Relaxed crystal structures

TlSr2CaCu2O7 (P4/mmm), relaxed in r2SCAN+rVV10:
{"group": "P4/mmm", "cell": {"a": 3.722, "c": 12.074}, "sites": [["Tl", "1a", 0, 0, 0], ["Sr", "2h", 0.5, 0.5, 0.2095], ["Ca", "1d", 0.5, 0.5, 0.5], ["Cu", "2g", 0, 0, 0.3608], ["O", "1c", 0.5, 0.5, 0], ["O", "2g", 0, 0, 0.1723], ["O", "4i", 0, 0.5, 0.3716]]}

TlBa2CaCu2O7 (P4/mmm), relaxed in r2SCAN+rVV10:
{"group": "P4/mmm", "cell": {"a": 3.776, "c": 12.695}, "sites": [["Tl", "1a", 0, 0, 0], ["Ba", "2h", 0.5, 0.5, 0.209], ["Ca", "1d", 0.5, 0.5, 0.5], ["Cu", "2g", 0, 0, 0.3696], ["O", "1c", 0.5, 0.5, 0], ["O", "2g", 0, 0, 0.1633], ["O", "4i", 0, 0.5, 0.3797]]}

TlBa2YCu2O7 (P4/mmm), relaxed in r2SCAN+rVV10:
{"group": "P4/mmm", "cell": {"a": 3.825, "c": 12.523}, "sites": [["Tl", "1a", 0, 0, 0], ["Ba", "2h", 0.5, 0.5, 0.2075], ["Y", "1d", 0.5, 0.5, 0.5], ["Cu", "2g", 0, 0, 0.3727], ["O", "1c", 0.5, 0.5, 0], ["O", "2g", 0, 0, 0.1659], ["O", "4i", 0, 0.5, 0.3861]]}

Ba2CaCu2AuO7 (Pmmm), relaxed in r2SCAN+rVV10:
{"group": "Pmmm", "cell": {"a": 3.745, "b": 3.927, "c": 11.969}, "sites": [["Au", "1a", 0, 0, 0], ["Ba", "2t", 0.5, 0.5, 0.1962], ["Ca", "1h", 0.5, 0.5, 0.5], ["Cu", "2q", 0, 0, 0.3594], ["O", "1e", 0, 0.5, 0], ["O", "2q", 0, 0, 0.1682], ["O", "2s", 0.5, 0, 0.3764], ["O", "2r", 0, 0.5, 0.3706]]}

Cu2Ag7AuAlO2 (P3m1), relaxed in r2SCAN+rVV10:
{"group": "P3m1", "cell": {"a": 2.843, "c": 26.706}, "sites": [["Al", "1a", 0, 0, 0], ["O", "1b", "1/3", "2/3", 0.0362], ["Cu", "1b", "1/3", "2/3", 0.1074], ["Au", "1c", "2/3", "1/3", 0.1849], ["Ag", "1a", 0, 0, 0.2761], ["Ag", "1b", "1/3", "2/3", 0.3654], ["Ag", "1c", "2/3", "1/3", 0.4548], ["Ag", "1a", 0, 0, 0.5446], ["Ag", "1b", "1/3", "2/3", 0.634], ["Ag", "1c", "2/3", "1/3", 0.7238], ["Ag", "1a", 0, 0, 0.8142], ["Cu", "1c", "2/3", "1/3", 0.8924], ["O", "1c", "2/3", "1/3", 0.9641]]}

Cu2AgAu7AlO2 (P3m1), relaxed in r2SCAN+rVV10:
{"group": "P3m1", "cell": {"a": 2.853, "c": 26.841}, "sites": [["Al", "1a", 0, 0, 0], ["O", "1b", "1/3", "2/3", 0.0357], ["Cu", "1b", "1/3", "2/3", 0.1067], ["Au", "1c", "2/3", "1/3", 0.183], ["Au", "1a", 0, 0, 0.275], ["Au", "1b", "1/3", "2/3", 0.3666], ["Ag", "1c", "2/3", "1/3", 0.4547], ["Au", "1a", 0, 0, 0.5433], ["Au", "1b", "1/3", "2/3", 0.634], ["Au", "1c", "2/3", "1/3", 0.7246], ["Au", "1a", 0, 0, 0.8168], ["Cu", "1c", "2/3", "1/3", 0.8934], ["O", "1c", "2/3", "1/3", 0.9642]]}

PtCu2Au7AlO2 (P3m1), relaxed in r2SCAN+rVV10:
{"group": "P3m1", "cell": {"a": 2.842, "c": 26.785}, "sites": [["Al", "1a", 0, 0, 0], ["O", "1b", "1/3", "2/3", 0.0358], ["Cu", "1b", "1/3", "2/3", 0.1069], ["Pt", "1c", "2/3", "1/3", 0.1813], ["Au", "1a", 0, 0, 0.2689], ["Au", "1b", "1/3", "2/3", 0.3589], ["Au", "1c", "2/3", "1/3", 0.4497], ["Au", "1a", 0, 0, 0.5409], ["Au", "1b", "1/3", "2/3", 0.6317], ["Au", "1c", "2/3", "1/3", 0.7229], ["Au", "1a", 0, 0, 0.8158], ["Cu", "1c", "2/3", "1/3", 0.893], ["O", "1c", "2/3", "1/3", 0.9639]]}

Cu2AgAu7AlO2 (R3m), relaxed in r2SCAN+rVV10:
{"group": "R3m", "cell": {"a": 2.855, "c": 80.386}, "sites": [["Al", "3a", 0, 0, 0], ["O", "3a", 0, 0, 0.3453], ["Cu", "3a", 0, 0, 0.3689], ["Au", "3a", 0, 0, 0.7277], ["Au", "3a", 0, 0, 0.0917], ["Au", "3a", 0, 0, 0.4555], ["Ag", "3a", 0, 0, 0.8184], ["Au", "3a", 0, 0, 0.1812], ["Au", "3a", 0, 0, 0.5449], ["Au", "3a", 0, 0, 0.9084], ["Au", "3a", 0, 0, 0.2723], ["Cu", "3a", 0, 0, 0.6311], ["O", "3a", 0, 0, 0.6547]]}

CoCu2AgAu7O2 (P3m1), relaxed in r2SCAN+rVV10:
{"group": "P3m1", "cell": {"a": 2.849, "c": 26.852}, "sites": [["Co", "1a", 0, 0, 0], ["O", "1b", "1/3", "2/3", 0.0358], ["Cu", "1b", "1/3", "2/3", 0.1059], ["Au", "1c", "2/3", "1/3", 0.1824], ["Au", "1a", 0, 0, 0.2746], ["Au", "1b", "1/3", "2/3", 0.3664], ["Ag", "1c", "2/3", "1/3", 0.4546], ["Au", "1a", 0, 0, 0.5434], ["Au", "1b", "1/3", "2/3", 0.6342], ["Au", "1c", "2/3", "1/3", 0.725], ["Au", "1a", 0, 0, 0.8173], ["Cu", "1c", "2/3", "1/3", 0.8942], ["O", "1c", "2/3", "1/3", 0.9642]]}

Cu2Au7HgAlO2 (P3m1), relaxed in r2SCAN+rVV10:
{"group": "P3m1", "cell": {"a": 2.871, "c": 27.161}, "sites": [["Al", "1a", 0, 0, 0], ["O", "1b", "1/3", "2/3", 0.0352], ["Cu", "1b", "1/3", "2/3", 0.1052], ["Au", "1c", "2/3", "1/3", 0.1801], ["Au", "1a", 0, 0, 0.2694], ["Au", "1b", "1/3", "2/3", 0.3583], ["Hg", "1c", "2/3", "1/3", 0.4551], ["Au", "1a", 0, 0, 0.5522], ["Au", "1b", "1/3", "2/3", 0.6413], ["Au", "1c", "2/3", "1/3", 0.7294], ["Au", "1a", 0, 0, 0.8195], ["Cu", "1c", "2/3", "1/3", 0.8948], ["O", "1c", "2/3", "1/3", 0.9648]]}

PtCu2Au7AlO2 (R3m), relaxed in r2SCAN+rVV10:
{"group": "R3m", "cell": {"a": 2.841, "c": 80.336}, "sites": [["Al", "3a", 0, 0, 0], ["O", "3a", 0, 0, 0.3453], ["Cu", "3a", 0, 0, 0.369], ["Pt", "3a", 0, 0, 0.0605], ["Au", "3a", 0, 0, 0.7565], ["Au", "3a", 0, 0, 0.4532], ["Au", "3a", 0, 0, 0.1504], ["Au", "3a", 0, 0, 0.8473], ["Au", "3a", 0, 0, 0.5443], ["Au", "3a", 0, 0, 0.2412], ["Au", "3a", 0, 0, 0.9387], ["Cu", "3a", 0, 0, 0.631], ["O", "3a", 0, 0, 0.6546]]}

Pt7Cu2AgAlO2 (R3m), relaxed in r2SCAN+rVV10:
{"group": "R3m", "cell": {"a": 2.766, "c": 78.316}, "sites": [["Al", "3a", 0, 0, 0], ["O", "3a", 0, 0, 0.3459], ["Cu", "3a", 0, 0, 0.3702], ["Pt", "3a", 0, 0, 0.7295], ["Pt", "3a", 0, 0, 0.0924], ["Pt", "3a", 0, 0, 0.4553], ["Ag", "3a", 0, 0, 0.8188], ["Pt", "3a", 0, 0, 0.1823], ["Pt", "3a", 0, 0, 0.545], ["Pt", "3a", 0, 0, 0.9076], ["Pt", "3a", 0, 0, 0.2704], ["Cu", "3a", 0, 0, 0.6298], ["O", "3a", 0, 0, 0.6541]]}

CoCu2AgAu7O2 (R3m), relaxed in r2SCAN+rVV10:
{"group": "R3m", "cell": {"a": 2.849, "c": 80.499}, "sites": [["Co", "3a", 0, 0, 0], ["O", "3a", 0, 0, 0.3453], ["Cu", "3a", 0, 0, 0.3686], ["Au", "3a", 0, 0, 0.0609], ["Au", "3a", 0, 0, 0.7583], ["Au", "3a", 0, 0, 0.4555], ["Ag", "3a", 0, 0, 0.1517], ["Au", "3a", 0, 0, 0.8478], ["Au", "3a", 0, 0, 0.5449], ["Au", "3a", 0, 0, 0.2418], ["Au", "3a", 0, 0, 0.9391], ["Cu", "3a", 0, 0, 0.6314], ["O", "3a", 0, 0, 0.6547]]}

CoPtCu2Au7O2 (P3m1), relaxed in r2SCAN+rVV10:
{"group": "P3m1", "cell": {"a": 2.836, "c": 26.816}, "sites": [["Co", "1a", 0, 0, 0], ["O", "1b", "1/3", "2/3", 0.036], ["Cu", "1b", "1/3", "2/3", 0.1061], ["Pt", "1c", "2/3", "1/3", 0.1807], ["Au", "1a", 0, 0, 0.2685], ["Au", "1b", "1/3", "2/3", 0.3587], ["Au", "1c", "2/3", "1/3", 0.4495], ["Au", "1a", 0, 0, 0.5409], ["Au", "1b", "1/3", "2/3", 0.6318], ["Au", "1c", "2/3", "1/3", 0.7234], ["Au", "1a", 0, 0, 0.8164], ["Cu", "1c", "2/3", "1/3", 0.8938], ["O", "1c", "2/3", "1/3", 0.9639]]}

PtCu2Au7AlO2 (P3m1), relaxed in r2SCAN:
{"group": "P3m1", "cell": {"a": 2.854, "c": 26.957}, "sites": [["Al", "1a", 0, 0, 0], ["O", "1b", "1/3", "2/3", 0.0356], ["Cu", "1b", "1/3", "2/3", 0.1064], ["Pt", "1c", "2/3", "1/3", 0.1805], ["Au", "1a", 0, 0, 0.2681], ["Au", "1b", "1/3", "2/3", 0.3582], ["Au", "1c", "2/3", "1/3", 0.4493], ["Au", "1a", 0, 0, 0.5407], ["Au", "1b", "1/3", "2/3", 0.6317], ["Au", "1c", "2/3", "1/3", 0.7233], ["Au", "1a", 0, 0, 0.8166], ["Cu", "1c", "2/3", "1/3", 0.8935], ["O", "1c", "2/3", "1/3", 0.9641]]}

CoPtCu2Au7O2 (R3m), relaxed in r2SCAN+rVV10:
{"group": "R3m", "cell": {"a": 2.833, "c": 80.569}, "sites": [["Co", "3a", 0, 0, 0], ["O", "3a", 0, 0, 0.3453], ["Cu", "3a", 0, 0, 0.3687], ["Pt", "3a", 0, 0, 0.7269], ["Au", "3a", 0, 0, 0.0896], ["Au", "3a", 0, 0, 0.4531], ["Au", "3a", 0, 0, 0.817], ["Au", "3a", 0, 0, 0.1807], ["Au", "3a", 0, 0, 0.5444], ["Au", "3a", 0, 0, 0.9081], ["Au", "3a", 0, 0, 0.2723], ["Cu", "3a", 0, 0, 0.6313], ["O", "3a", 0, 0, 0.6546]]}
